Relaxed structures: Pnnm CuSe2(010) on I4/mcm Hf2Ge(211)

7 cells of CuSe2(010) on 3 of Hf2Ge(211), with [201] along [1-31]; the film is strained by +1.7% and −0.2% in the plane and −0.7% along its normal. The learned potential PET-MAD placed the film on the substrate, for up to three pairs of terminations. DFT then relaxed up to 6 Å on each side of the interface, with the rest of the substrate held and the rest of the film rigid, and the same atoms of each slab alone.

The interface (28 Cu, 30 Ge, 60 Hf and 56 Se atoms), relaxed in r2SCAN+rVV10:
174
Lattice="-6.8012 8.2919 0 -9.2233 -8.2919 0 0 0 38.4" pbc="T T F"
Ge -9.919 -6.829 7.031
Ge -11.379 1.463 7.031
Ge -6.037 1.463 7.031
Hf -12.71 -3.145 7.526
Hf -7.368 -3.145 7.526
Hf -8.828 5.146 7.526
Hf -10.148 -1.019 7.788
Hf -4.806 -1.019 7.788
Hf -6.266 7.273 7.788
Hf -7.346 -6.352 7.896
Hf -8.806 1.94 7.896
Hf -3.464 1.94 7.896
Hf -10.141 -4.312 8.217
Hf -4.799 -4.312 8.217
Hf -6.259 3.979 8.217
Ge -12.778 -0.436 8.252
Ge -7.436 -0.436 8.252
Ge -2.095 -0.436 8.252
Ge -8.751 -2.367 9.744
Ge -3.409 -2.367 9.744
Ge -4.869 5.925 9.744
Hf -9.909 -6.898 9.951
Hf -11.368 1.394 9.951
Hf -6.027 1.394 9.951
Hf -7.364 -4.757 10.277
Hf -8.824 3.535 10.277
Hf -3.482 3.535 10.277
Hf -11.429 -1.869 10.413
Hf -6.087 -1.869 10.413
Hf -7.547 6.423 10.413
Hf -14.19 0.246 10.712
Hf -8.848 0.246 10.712
Hf -3.507 0.246 10.712
Ge -10.036 -4.264 11.014
Ge -11.496 4.028 11.014
Ge -6.154 4.028 11.014
Ge -12.79 2.13 12.28
Ge -7.448 2.13 12.28
Ge -2.107 2.13 12.28
Hf -13.963 -2.376 12.524
Hf -8.621 -2.376 12.524
Hf -3.28 -2.376 12.524
Hf -11.413 -0.26 12.833
Hf -6.071 -0.26 12.833
Hf -0.73 -0.26 12.833
Hf -8.659 -5.667 13.011
Hf -10.119 2.624 13.011
Hf -4.777 2.624 13.011
Hf -11.451 -3.551 13.32
Hf -6.11 -3.551 13.32
Hf -7.569 4.74 13.32
Ge -14.084 0.235 13.564
Ge -8.742 0.235 13.564
Ge -3.401 0.235 13.564
Ge -4.694 -1.674 14.793
Ge -10.069 -1.667 14.864
Ge -6.148 6.629 14.859
Hf -12.68 2.118 15.069
Hf -7.339 2.118 15.074
Hf -2.002 2.159 15.113
Hf -8.672 -4.058 15.438
Hf -4.792 4.264 15.417
Hf -10.118 4.208 15.466
Hf -7.372 -1.188 15.573
Hf -2.032 -1.166 15.57
Hf -12.728 -1.109 15.689
Hf -10.156 0.934 15.81
Hf -4.839 0.952 15.838
Hf -8.695 -7.365 15.892
Ge -5.933 -3.607 16.093
Ge -7.445 4.732 16.117
Ge -11.388 -3.525 16.195
Ge -7.265 -5.485 17.409
Ge -8.722 2.747 17.4
Ge -3.501 2.815 17.433
Hf -4.535 -1.602 17.494
Hf -9.996 -1.666 17.684
Hf -6.147 6.666 17.671
Hf -2.083 0.45 18.028
Hf -10.011 -4.936 18.143
Hf -7.36 0.4 18.062
Hf -6.112 3.336 18.156
Hf -7.325 -2.905 18.259
Hf -12.838 0.488 18.371
Hf -8.873 5.269 18.426
Ge -10.123 0.975 18.51
Hf -11.43 3.424 18.487
Ge -4.743 0.879 18.637
Ge -8.707 -7.234 18.668
Hf -12.816 -2.974 18.736
Se -5.422 -2.277 19.806
Se -9.114 -3.317 19.908
Se -1.325 -1.142 19.926
Se -11.146 -0.871 19.935
Se -14.252 -1.214 20.037
Se -2.174 2.466 20.16
Se -5.652 4.086 20.534
Se -8.113 0.874 20.649
Cu -5.819 1.675 20.571
Se -12.663 2.333 20.6
Se -9.672 4.081 20.559
Cu -14.592 1.023 20.994
Cu -10.35 1.834 21.183
Cu -3.522 3.857 21.575
Se -9.786 -6.524 22.01
Cu -5.663 -1.504 22.01
Cu -2.107 -0.075 21.952
Cu -9.589 -2.619 22.106
Se -11.898 -2.341 22.104
Se -4.419 0.477 22.101
Se -7.941 -0.969 22.267
Se -10.491 0.878 23.486
Se -14.075 -0.276 23.554
Se -6.952 2.071 23.742
Se -8.475 6.701 23.737
Se -3.399 3.131 23.833
Se -8.921 -3.914 23.913
Se -5.279 -2.809 23.877
Cu -10.287 -5.976 24.495
Cu -11.857 -1.249 24.483
Cu -8.226 0.024 24.519
Cu -4.695 1.118 24.52
Cu -6.668 -4.756 24.61
Cu -9.805 4.747 24.594
Cu -6.183 6.047 24.558
Se -11.143 2.668 24.857
Se -7.941 -6.849 25.024
Se -7.53 3.894 25.044
Se -13.215 -3.247 25.148
Se -5.92 -0.95 25.248
Se -2.31 0.205 25.165
Se -9.539 -2.04 25.26
Se -10.559 -5.045 26.869
Se -6.952 -3.86 26.869
Se -3.345 -2.676 26.869
Se -12.156 -0.307 26.869
Se -8.55 0.878 26.869
Se -4.943 2.062 26.869
Se -6.54 6.801 26.869
Cu -9.243 -2.995 27.599
Cu -5.637 -1.81 27.599
Cu -2.03 -0.626 27.599
Cu -14.447 0.559 27.599
Cu -10.841 1.743 27.599
Cu -7.234 2.928 27.599
Cu -3.627 4.112 27.599
Se -9.941 -6.856 28.22
Se -6.334 -5.671 28.22
Se -11.538 -2.118 28.22
Se -7.931 -0.933 28.22
Se -4.325 0.251 28.22
Se -9.529 3.805 28.22
Se -5.922 4.99 28.22
Se -8.969 -3.808 30.129
Se -5.362 -2.624 30.129
Se -1.755 -1.439 30.129
Se -14.173 -0.255 30.129
Se -10.566 0.93 30.129
Se -6.96 2.114 30.129
Se -3.353 3.299 30.129
Cu -10.241 -5.974 30.484
Cu -6.634 -4.79 30.484
Cu -11.838 -1.236 30.484
Cu -8.231 -0.052 30.484
Cu -4.624 1.133 30.484
Cu -9.828 4.687 30.484
Cu -6.221 5.871 30.484
Se -8.007 -6.658 31.387
Se -13.211 -3.105 31.387
Se -9.604 -1.92 31.387
Se -5.997 -0.736 31.387
Se -2.39 0.449 31.387
Se -11.201 2.818 31.387
Se -7.594 4.003 31.387

The strained slab of Pnnm CuSe2(010) alone (28 Cu and 56 Se atoms), relaxed in r2SCAN+rVV10:
84
Lattice="-6.8012 8.2919 0 -9.2233 -8.2919 0 0 0 24" pbc="T T F"
Se -10.585 -4.87 6.626
Se -6.978 -3.685 6.627
Se -3.371 -2.501 6.627
Se -12.182 -0.132 6.627
Se -8.576 1.054 6.626
Se -4.968 2.237 6.628
Se -6.566 6.976 6.627
Cu -9.207 -3 7.516
Cu -5.6 -1.815 7.517
Cu -1.993 -0.631 7.517
Cu -14.411 0.554 7.517
Cu -10.804 1.738 7.517
Cu -7.198 2.923 7.517
Cu -3.59 4.107 7.517
Se -9.941 -6.779 7.871
Se -6.334 -5.595 7.872
Se -11.538 -2.041 7.871
Se -7.931 -0.856 7.87
Se -4.325 0.328 7.873
Se -9.529 3.882 7.872
Se -5.922 5.066 7.871
Se -8.914 -3.896 9.796
Se -5.308 -2.712 9.796
Se -1.7 -1.527 9.796
Se -14.118 -0.343 9.796
Se -10.511 0.842 9.796
Se -6.905 2.027 9.796
Se -3.297 3.211 9.796
Cu -10.226 -5.955 10.44
Cu -6.619 -4.771 10.441
Cu -11.823 -1.217 10.441
Cu -8.216 -0.032 10.441
Cu -4.609 1.152 10.438
Cu -9.814 4.706 10.439
Cu -6.207 5.89 10.441
Se -7.934 -6.818 11.134
Se -13.138 -3.264 11.134
Se -9.531 -2.079 11.134
Se -5.924 -0.895 11.135
Se -2.317 0.289 11.135
Se -11.128 2.658 11.134
Se -7.522 3.843 11.134
Se -10.535 -5.037 12.853
Se -6.928 -3.852 12.853
Se -3.322 -2.667 12.853
Se -12.132 -0.298 12.853
Se -8.526 0.886 12.853
Se -4.919 2.071 12.853
Se -6.516 6.809 12.853
Cu -9.22 -2.986 13.584
Cu -5.613 -1.802 13.584
Cu -2.006 -0.617 13.584
Cu -14.424 0.567 13.584
Cu -10.817 1.752 13.584
Cu -7.21 2.936 13.584
Cu -3.603 4.121 13.584
Se -9.917 -6.847 14.204
Se -6.31 -5.663 14.204
Se -11.514 -2.109 14.204
Se -7.908 -0.925 14.204
Se -4.301 0.26 14.204
Se -9.505 3.814 14.204
Se -5.898 4.998 14.204
Se -8.945 -3.8 16.113
Se -5.338 -2.615 16.113
Se -1.732 -1.431 16.113
Se -14.149 -0.246 16.113
Se -10.542 0.938 16.113
Se -6.936 2.123 16.113
Se -3.329 3.307 16.113
Cu -10.217 -5.966 16.468
Cu -6.61 -4.781 16.468
Cu -11.814 -1.228 16.468
Cu -8.207 -0.043 16.468
Cu -4.6 1.141 16.468
Cu -9.804 4.695 16.468
Cu -6.198 5.88 16.468
Se -7.983 -6.65 17.372
Se -13.187 -3.096 17.372
Se -9.58 -1.912 17.372
Se -5.973 -0.727 17.372
Se -2.367 0.457 17.372
Se -11.177 2.827 17.372
Se -7.571 4.011 17.372
